Relaxed structures: Pa-3 MgTe2(100) on F-43m GaN(100)

2 cells of MgTe2(100) on 10 of GaN(100), with [01-1] along [02-1]; the film is strained by +0.9% and +0.9% in the plane and −0.4% along its normal. The learned potential PET-MAD placed the film on the substrate, for up to three pairs of terminations. DFT then relaxed up to 6 Å on each side of the interface, with the rest of the substrate held and the rest of the film rigid, and the same atoms of each slab alone.

The interface (90 Ga, 28 Mg, 90 N and 56 Te atoms), relaxed in r2SCAN+rVV10:
264
Lattice="-3.1795 9.5386 0 -9.5386 -3.1795 0 0 0 57.6" pbc="T T F"
N -9.602 -1.588 6.726
N -6.423 1.591 6.726
N -9.602 4.771 6.726
N -3.243 4.771 6.726
N -6.423 7.95 6.726
Ga -9.533 -2.916 7.937
Ga -9.533 -0.263 7.943
Ga -3.174 -0.263 7.943
Ga -6.354 0.264 7.937
Ga -6.354 2.916 7.943
Ga -9.533 3.443 7.937
Ga -3.174 3.443 7.937
Ga -9.533 6.096 7.943
Ga -3.174 6.096 7.943
Ga -6.354 6.623 7.937
N -7.947 -0.003 9.045
N -4.769 0.005 9.044
N -1.588 -0.003 9.045
N -11.127 3.177 9.045
N -7.949 3.185 9.044
N -4.768 3.177 9.045
N -1.59 3.185 9.044
N -11.128 6.364 9.044
N -7.947 6.356 9.045
N -4.769 6.364 9.044
Ga -7.931 -1.589 10.183
Ga -4.786 -1.589 10.178
Ga -11.111 1.59 10.183
Ga -7.966 1.59 10.178
Ga -4.752 1.59 10.183
Ga -1.607 1.59 10.178
Ga -11.146 4.77 10.178
Ga -7.931 4.77 10.183
Ga -4.786 4.77 10.178
Ga -4.752 7.949 10.183
N -9.539 -1.59 11.285
N -6.358 -1.589 11.299
N -9.538 1.59 11.299
N -6.36 1.59 11.285
N -3.179 1.59 11.299
N -9.539 4.77 11.285
N -6.358 4.77 11.299
N -3.18 4.77 11.285
N -6.36 7.949 11.285
N -3.179 7.949 11.299
Ga -9.539 0 12.419
Ga -6.359 0 12.419
Ga -3.18 0 12.419
Ga 0 0 12.419
Ga -9.539 3.18 12.419
Ga -6.359 3.18 12.419
Ga -3.18 3.18 12.419
Ga -9.539 6.359 12.419
Ga -6.359 6.359 12.419
Ga -3.179 6.359 12.419
N -7.949 0 13.543
N -4.769 0 13.543
N -1.59 0 13.543
N -11.128 3.179 13.543
N -7.949 3.179 13.543
N -4.769 3.179 13.543
N -1.59 3.179 13.543
N -11.128 6.359 13.543
N -7.949 6.359 13.543
N -4.769 6.359 13.543
Ga -7.949 -1.59 14.668
Ga -4.769 -1.59 14.668
Ga -7.949 1.59 14.668
Ga -4.769 1.59 14.668
Ga -1.59 1.59 14.668
Ga -11.128 4.769 14.668
Ga -7.949 4.769 14.668
Ga -4.769 4.769 14.668
Ga -1.59 4.769 14.668
Ga -4.769 7.949 14.668
N -9.539 -1.59 15.792
N -6.359 -1.59 15.792
N -9.539 1.59 15.792
N -6.359 1.59 15.792
N -3.18 1.59 15.792
N -9.539 4.769 15.792
N -6.359 4.769 15.792
N -3.18 4.769 15.792
N -6.359 7.949 15.792
N -3.18 7.949 15.792
Ga -9.539 0 16.916
Ga -6.359 0 16.916
Ga -3.18 0 16.916
Ga 0 0 16.916
Ga -9.539 3.18 16.916
Ga -6.359 3.18 16.916
Ga -3.18 3.18 16.916
Ga -9.539 6.359 16.916
Ga -6.359 6.359 16.916
Ga -3.179 6.359 16.916
N -7.949 0 18.04
N -4.769 0 18.04
N -1.59 0 18.04
N -11.128 3.179 18.04
N -7.949 3.179 18.04
N -4.769 3.179 18.04
N -1.59 3.179 18.04
N -11.128 6.359 18.04
N -7.949 6.359 18.04
N -4.769 6.359 18.04
Ga -7.949 -1.59 19.164
Ga -4.769 -1.59 19.164
Ga -7.949 1.59 19.164
Ga -4.769 1.59 19.164
Ga -1.59 1.59 19.164
Ga -11.128 4.769 19.164
Ga -7.949 4.769 19.164
Ga -4.769 4.769 19.164
Ga -1.59 4.769 19.164
Ga -4.769 7.949 19.164
N -9.539 -1.59 20.288
N -6.359 -1.59 20.288
N -9.539 1.59 20.288
N -6.359 1.59 20.288
N -3.18 1.59 20.288
N -9.539 4.769 20.288
N -6.359 4.769 20.288
N -3.18 4.769 20.288
N -6.359 7.949 20.288
N -3.18 7.949 20.288
Ga -9.535 -3.175 21.41
Ga -9.546 0.001 21.405
Ga -6.368 -0.004 21.413
Ga -3.196 0 21.401
Ga -9.518 3.176 21.406
Ga -6.358 3.177 21.417
Ga -3.175 3.184 21.405
Ga -9.536 6.366 21.409
Ga -6.369 6.356 21.402
Ga -3.171 6.358 21.401
N -7.971 -0.005 22.539
N -4.78 -0.037 22.525
N -1.598 0.041 22.508
N -11.109 3.168 22.517
N -4.757 3.177 22.525
N -1.587 3.204 22.532
N -4.769 6.35 22.499
N -11.122 6.38 22.539
N -7.953 6.353 22.538
N -7.948 3.17 22.555
Ga -4.766 1.564 23.626
Ga -11.06 4.758 23.606
Ga -4.762 4.769 23.638
Ga -4.821 7.968 23.564
Ga -7.968 -1.567 23.682
Ga -11.117 1.6 23.668
Ga -7.936 1.564 23.678
Ga -1.633 1.624 23.654
Ga -7.893 4.78 23.672
Ga -7.987 7.923 23.692
N -3.183 7.989 24.595
N -6.343 1.541 24.722
N -6.346 7.957 24.749
N -6.42 -1.651 24.829
N -9.605 -1.518 24.83
N -3.186 1.612 24.762
N -9.505 4.734 24.806
N -6.315 4.776 24.784
N -3.144 4.787 24.799
N -9.574 1.592 24.87
Ga -12.614 6.347 25.739
Ga -3.273 6.448 25.693
Ga -6.233 -0.008 25.905
Ga -3.33 0.027 25.872
Ga -6.04 3.109 25.939
Ga -9.095 3.192 25.859
Ga -6.245 6.373 25.908
Ga -9.79 0.034 26.038
Ga -3.53 3.171 26.003
Ga -9.742 6.302 26.018
N -4.627 6.641 26.874
N -4.755 -0.022 26.974
N -7.663 2.88 27.003
N -11.338 6.034 26.954
N -1.893 3.114 27.173
Te -7.899 6.155 27.833
Te -7.944 0.7 27.89
Te -1.766 1.215 28.107
Mg -5.02 -0.837 28.745
Te -4.572 7.375 28.737
Mg -7.44 3.608 28.916
Mg -11.557 5.637 28.865
Mg -1.786 4.216 29.055
Te -10.149 3.458 29.671
Te -4.495 4.777 29.751
Te -7.477 -1.515 29.913
Te -3.958 1.424 29.904
Te -7.197 2.356 31.67
Te -7.387 6.371 31.745
Te -10.525 0.008 31.752
Te -4.085 8.647 31.823
Mg -7.726 -0.489 32.549
Mg -9.347 4.252 32.528
Mg -2.913 1.084 32.607
Mg -4.603 5.824 32.586
Te -4.913 -1.026 33.33
Te -11.272 2.153 33.33
Te -5.07 3.027 33.329
Te -11.429 6.206 33.329
Te -8.094 0.561 35.254
Te -1.889 1.435 35.256
Te -8.248 4.615 35.256
Te -4.914 6.921 35.254
Mg -10.918 1.079 36.046
Mg -6.147 2.665 36.044
Mg -12.506 5.845 36.044
Mg -7.738 7.438 36.046
Te -7.378 -1.592 36.835
Te -4.043 0.717 36.839
Te -10.403 3.896 36.839
Te -4.199 4.767 36.835
Te -10.557 -0.001 38.761
Te -7.224 2.307 38.759
Te -7.378 6.358 38.761
Te -4.044 8.666 38.759
Mg -7.734 -0.513 39.549
Mg -4.555 5.846 39.549
Mg -2.967 1.077 39.553
Mg -9.326 4.257 39.553
Te -4.913 -1.026 40.342
Te -11.272 2.153 40.342
Te -5.07 3.027 40.341
Te -11.429 6.206 40.341
Te -8.094 0.561 42.266
Te -1.889 1.435 42.268
Te -8.248 4.615 42.268
Te -4.914 6.921 42.266
Mg -10.918 1.079 43.058
Mg -6.147 2.665 43.056
Mg -12.506 5.845 43.056
Mg -7.738 7.438 43.058
Te -7.378 -1.592 43.847
Te -4.199 4.767 43.847
Te -4.043 0.717 43.851
Te -10.403 3.896 43.851
Te -10.557 -0.001 45.772
Te -7.224 2.307 45.771
Te -7.378 6.358 45.772
Te -4.044 8.666 45.771
Mg -7.764 -0.465 46.595
Mg -2.915 1.086 46.601
Mg -9.274 4.265 46.601
Mg -4.584 5.895 46.595
Te -4.922 -0.979 47.274
Te -11.281 2.201 47.274
Te -5.029 3.048 47.275
Te -11.388 6.227 47.275
Te -8.13 0.487 49.411
Te -1.922 1.362 49.417
Te -8.281 4.541 49.417
Te -4.95 6.846 49.411
Mg -6.039 2.568 49.855
Mg -1.514 4.289 49.851
Mg -12.398 5.748 49.855
Mg -7.873 7.469 49.851
Te -7.403 -1.744 50.909
Te -4.143 0.603 50.914
Te -10.502 3.783 50.914
Te -4.224 4.615 50.909

The strained slab of Pa-3 MgTe2(100) alone (28 Mg and 56 Te atoms), relaxed in r2SCAN+rVV10:
84
Lattice="-3.1795 9.5386 0 -9.5386 -3.1795 0 0 0 35.84" pbc="T T F"
Te -8.073 0.745 6.555
Te -1.799 1.583 6.559
Te -8.159 4.762 6.56
Te -4.894 7.104 6.556
Mg -10.782 1.081 7.613
Mg -6.268 2.794 7.615
Mg -7.603 7.44 7.614
Mg -3.088 9.154 7.615
Te -7.35 -1.484 8.057
Te -4.02 0.825 8.055
Te -10.38 4.004 8.056
Te -4.17 4.875 8.057
Te -10.568 -0.007 10.196
Te -7.277 2.323 10.194
Te -7.388 6.351 10.197
Te -4.097 8.682 10.195
Mg -7.728 -0.519 10.875
Mg -3.036 1.107 10.875
Mg -9.396 4.287 10.875
Mg -4.548 5.84 10.875
Te -4.929 -0.988 11.7
Te -11.288 2.192 11.7
Te -5.086 3.066 11.7
Te -11.445 6.245 11.7
Te -8.11 0.6 13.624
Te -1.905 1.474 13.627
Te -8.264 4.653 13.627
Te -4.93 6.959 13.624
Mg -10.934 1.117 14.416
Mg -6.163 2.704 14.415
Mg -12.522 5.883 14.415
Mg -7.754 7.476 14.416
Te -7.394 -1.554 15.205
Te -4.059 0.756 15.209
Te -10.418 3.935 15.209
Te -4.215 4.806 15.205
Te -10.573 0.038 17.131
Te -7.24 2.346 17.13
Te -7.394 6.396 17.131
Te -4.06 8.705 17.13
Mg -7.75 -0.474 17.919
Mg -2.983 1.116 17.923
Mg -9.342 4.295 17.923
Mg -4.571 5.885 17.919
Te -4.929 -0.988 18.712
Te -11.288 2.192 18.712
Te -5.086 3.066 18.711
Te -11.445 6.245 18.711
Te -8.11 0.6 20.636
Te -1.905 1.474 20.638
Te -8.264 4.653 20.638
Te -4.93 6.959 20.636
Mg -10.934 1.117 21.428
Mg -6.163 2.704 21.426
Mg -12.522 5.883 21.426
Mg -7.754 7.476 21.428
Te -7.394 -1.554 22.217
Te -4.059 0.756 22.221
Te -10.418 3.935 22.221
Te -4.215 4.806 22.217
Te -10.573 0.038 24.142
Te -7.24 2.346 24.141
Te -7.394 6.396 24.142
Te -4.06 8.705 24.141
Mg -7.78 -0.426 24.966
Mg -2.93 1.124 24.971
Mg -9.29 4.304 24.971
Mg -4.6 5.933 24.966
Te -4.938 -0.94 25.644
Te -11.297 2.24 25.644
Te -5.045 3.087 25.645
Te -11.404 6.266 25.645
Te -8.146 0.526 27.782
Te -1.938 1.4 27.787
Te -8.297 4.58 27.787
Te -4.967 6.885 27.782
Mg -6.055 2.607 28.225
Mg -1.53 4.328 28.221
Mg -12.414 5.786 28.225
Mg -7.889 7.508 28.221
Te -7.419 -1.705 29.279
Te -4.159 0.642 29.285
Te -10.518 3.822 29.285
Te -4.24 4.654 29.279

The interface (90 Ga, 28 Mg, 90 N and 56 Te atoms), relaxed in r2SCAN+rVV10:
264
Lattice="-3.1795 9.5386 0 -9.5386 -3.1795 0 0 0 57.6" pbc="T T F"
Ga -7.947 -1.59 6.642
Ga -11.127 1.589 6.642
Ga -4.768 1.589 6.642
Ga -7.947 4.769 6.642
Ga -4.768 7.948 6.642
N -9.617 -1.588 7.204
N -6.281 -1.588 7.21
N -9.461 1.591 7.21
N -6.438 1.592 7.204
N -3.102 1.591 7.21
N -9.617 4.771 7.204
N -6.281 4.771 7.21
N -3.258 4.771 7.204
N -6.438 7.951 7.204
N -3.102 7.95 7.21
Ga -9.537 0 8.337
Ga -6.36 0.003 8.337
Ga -3.178 0.001 8.337
Ga -0.001 0.003 8.337
Ga -9.539 3.183 8.337
Ga -6.358 3.18 8.337
Ga -3.18 3.183 8.337
Ga -9.537 6.36 8.337
Ga -6.36 6.362 8.337
Ga -3.178 6.359 8.337
N -7.949 0.005 9.466
N -4.769 -0.003 9.465
N -1.59 0.005 9.466
N -11.128 3.185 9.466
N -7.949 3.177 9.465
N -4.769 3.185 9.466
N -1.589 3.177 9.465
N -11.128 6.356 9.465
N -7.949 6.364 9.466
N -4.769 6.356 9.465
Ga -7.948 -1.589 10.586
Ga -4.769 -1.589 10.587
Ga -7.948 1.591 10.587
Ga -4.769 1.591 10.586
Ga -1.589 1.591 10.587
Ga -11.128 4.77 10.587
Ga -7.948 4.771 10.586
Ga -4.769 4.77 10.587
Ga -1.589 4.771 10.586
Ga -4.769 7.95 10.586
N -9.539 -1.59 11.706
N -6.359 -1.59 11.706
N -9.539 1.59 11.706
N -6.359 1.59 11.706
N -3.18 1.59 11.706
N -9.539 4.769 11.706
N -6.359 4.769 11.706
N -3.18 4.769 11.706
N -6.359 7.949 11.706
N -3.18 7.949 11.706
Ga -9.539 0 12.83
Ga -6.359 0 12.83
Ga -3.18 0 12.83
Ga 0 0 12.83
Ga -9.539 3.18 12.83
Ga -6.359 3.18 12.83
Ga -3.18 3.18 12.83
Ga -9.539 6.359 12.83
Ga -6.359 6.359 12.83
Ga -3.179 6.359 12.83
N -7.949 0 13.954
N -4.769 0 13.954
N -1.59 0 13.954
N -11.128 3.179 13.954
N -7.949 3.179 13.954
N -4.769 3.179 13.954
N -1.59 3.179 13.954
N -11.128 6.359 13.954
N -7.949 6.359 13.954
N -4.769 6.359 13.954
Ga -7.949 -1.59 15.078
Ga -4.769 -1.59 15.078
Ga -7.949 1.59 15.078
Ga -4.769 1.59 15.078
Ga -1.59 1.59 15.078
Ga -11.128 4.769 15.078
Ga -7.949 4.769 15.078
Ga -4.769 4.769 15.078
Ga -1.59 4.769 15.078
Ga -4.769 7.949 15.078
N -9.539 -1.59 16.202
N -6.359 -1.59 16.202
N -9.539 1.59 16.202
N -6.359 1.59 16.202
N -3.18 1.59 16.202
N -9.539 4.769 16.202
N -6.359 4.769 16.202
N -3.18 4.769 16.202
N -6.359 7.949 16.202
N -3.18 7.949 16.202
Ga -9.539 0 17.326
Ga -6.359 0 17.326
Ga -3.18 0 17.326
Ga 0 0 17.326
Ga -9.539 3.18 17.326
Ga -6.359 3.18 17.326
Ga -3.18 3.18 17.326
Ga -9.539 6.359 17.326
Ga -6.359 6.359 17.326
Ga -3.179 6.359 17.326
N -7.949 0 18.45
N -4.769 0 18.45
N -1.59 0 18.45
N -11.128 3.179 18.45
N -7.949 3.179 18.45
N -4.769 3.179 18.45
N -1.59 3.179 18.45
N -11.128 6.359 18.45
N -7.949 6.359 18.45
N -4.769 6.359 18.45
Ga -7.949 -1.59 19.574
Ga -4.769 -1.59 19.574
Ga -7.949 1.59 19.574
Ga -4.769 1.59 19.574
Ga -1.59 1.59 19.574
Ga -11.128 4.769 19.574
Ga -7.949 4.769 19.574
Ga -4.769 4.769 19.574
Ga -1.59 4.769 19.574
Ga -4.769 7.949 19.574
N -9.537 -1.587 20.693
N -6.356 -1.589 20.701
N -9.538 1.594 20.692
N -6.358 1.586 20.693
N -3.183 1.59 20.69
N -9.535 4.777 20.699
N -6.359 4.762 20.698
N -3.184 4.766 20.69
N -3.18 7.936 20.69
N -6.361 7.951 20.693
Ga -9.518 0.007 21.812
Ga -6.365 0 21.827
Ga -3.197 0.004 21.809
Ga -9.53 3.187 21.816
Ga -6.378 3.166 21.817
Ga -3.194 3.179 21.807
Ga -12.694 6.349 21.8
Ga -3.174 6.349 21.813
Ga -9.529 6.365 21.841
Ga -6.371 6.361 21.81
N -7.941 0.006 22.945
N -1.592 -0.013 22.889
N -11.129 3.172 22.93
N -7.955 3.173 22.949
N -4.773 3.158 22.945
N -1.607 3.194 22.909
N -11.132 6.338 22.933
N -4.771 6.339 22.93
N -4.77 0.027 22.956
N -7.923 6.388 22.955
Ga -11.027 1.607 24.033
Ga -1.491 1.578 23.955
Ga -4.887 4.751 24.02
Ga -4.763 7.949 24.032
Ga -7.944 -1.607 24.081
Ga -4.744 -1.542 24.124
Ga -7.975 1.579 24.123
Ga -4.875 1.575 24.099
Ga -11.115 4.753 24.095
Ga -7.958 4.777 24.07
N -9.566 -1.668 25.12
N -6.358 -1.545 25.173
N -9.561 1.572 25.219
N -3.162 1.61 25.194
N -9.532 4.703 25.182
N -3.194 4.712 25.173
N -6.36 4.844 25.232
N -3.185 7.933 25.159
N -6.306 8.005 25.183
N -6.39 1.591 25.257
Ga -9.431 6.353 25.903
Ga -9.534 -0.081 26.035
Ga -6.518 3.219 26.033
Ga -3.416 6.394 26.022
Ga -2.787 -0.042 26.12
Te -2.991 3.162 26.504
Te -8.35 -0.271 28.292
Te -4.48 6.091 28.412
Te -1.844 0.495 28.492
Te -8.669 6.282 28.456
Te -7.413 3.717 28.773
Mg -11.719 6.617 28.999
Mg -9.601 1.989 29.113
Mg -4.497 3.324 29.188
Mg -3.812 -1.167 29.367
Te -11.758 3.835 29.751
Te -5.513 0.951 29.945
Te -10.284 7.056 31.674
Te -9.395 0.941 31.754
Te -3.763 4.018 31.922
Te -6.157 7.26 31.854
Mg -6.52 0.455 32.501
Mg -3.307 6.834 32.62
Mg -1.752 2.048 32.745
Mg -8.141 5.247 32.714
Te -3.713 -0.053 33.395
Te -10.072 3.127 33.395
Te -6.019 3.284 33.394
Te -12.378 6.464 33.394
Te -7.609 0.102 35.321
Te -2.121 3.126 35.319
Te -8.48 6.305 35.319
Te -4.429 6.461 35.321
Mg -9.71 2.054 36.111
Mg -4.941 3.641 36.109
Mg -11.3 6.82 36.109
Mg -6.531 8.413 36.111
Te -5.454 0.82 36.903
Te -1.401 0.974 36.9
Te -11.813 4 36.903
Te -7.76 4.153 36.9
Te -9.351 0.974 38.825
Te -3.864 4.001 38.824
Te -10.223 7.18 38.824
Te -6.171 7.333 38.825
Mg -6.532 0.462 39.617
Mg -1.763 2.051 39.613
Mg -8.122 5.23 39.613
Mg -3.352 6.821 39.617
Te -3.713 -0.053 40.407
Te -10.072 3.127 40.407
Te -6.019 3.284 40.406
Te -12.378 6.464 40.406
Te -7.609 0.102 42.333
Te -2.121 3.126 42.33
Te -8.48 6.305 42.33
Te -4.429 6.461 42.333
Mg -9.71 2.054 43.123
Mg -4.941 3.641 43.12
Mg -11.3 6.82 43.12
Mg -6.531 8.413 43.123
Te -5.454 0.82 43.915
Te -1.401 0.974 43.911
Te -11.813 4 43.915
Te -7.76 4.153 43.911
Te -9.351 0.974 45.837
Te -3.864 4.001 45.836
Te -10.223 7.18 45.836
Te -6.171 7.333 45.837
Mg -6.579 0.438 46.665
Mg -1.769 2.107 46.66
Mg -8.128 5.287 46.66
Mg -3.399 6.797 46.665
Te -3.734 -0.009 47.338
Te -10.093 3.17 47.338
Te -6.064 3.276 47.339
Te -12.423 6.456 47.339
Te -7.539 0.063 49.481
Te -2.047 3.088 49.476
Te -8.406 6.268 49.476
Te -4.359 6.422 49.481
Mg -3.262 -1.019 49.916
Mg -9.621 2.16 49.916
Mg -4.968 3.498 49.919
Mg -11.327 6.678 49.919
Te -5.307 0.789 50.979
Te -1.29 0.867 50.973
Te -11.666 3.968 50.979
Te -7.649 4.047 50.973
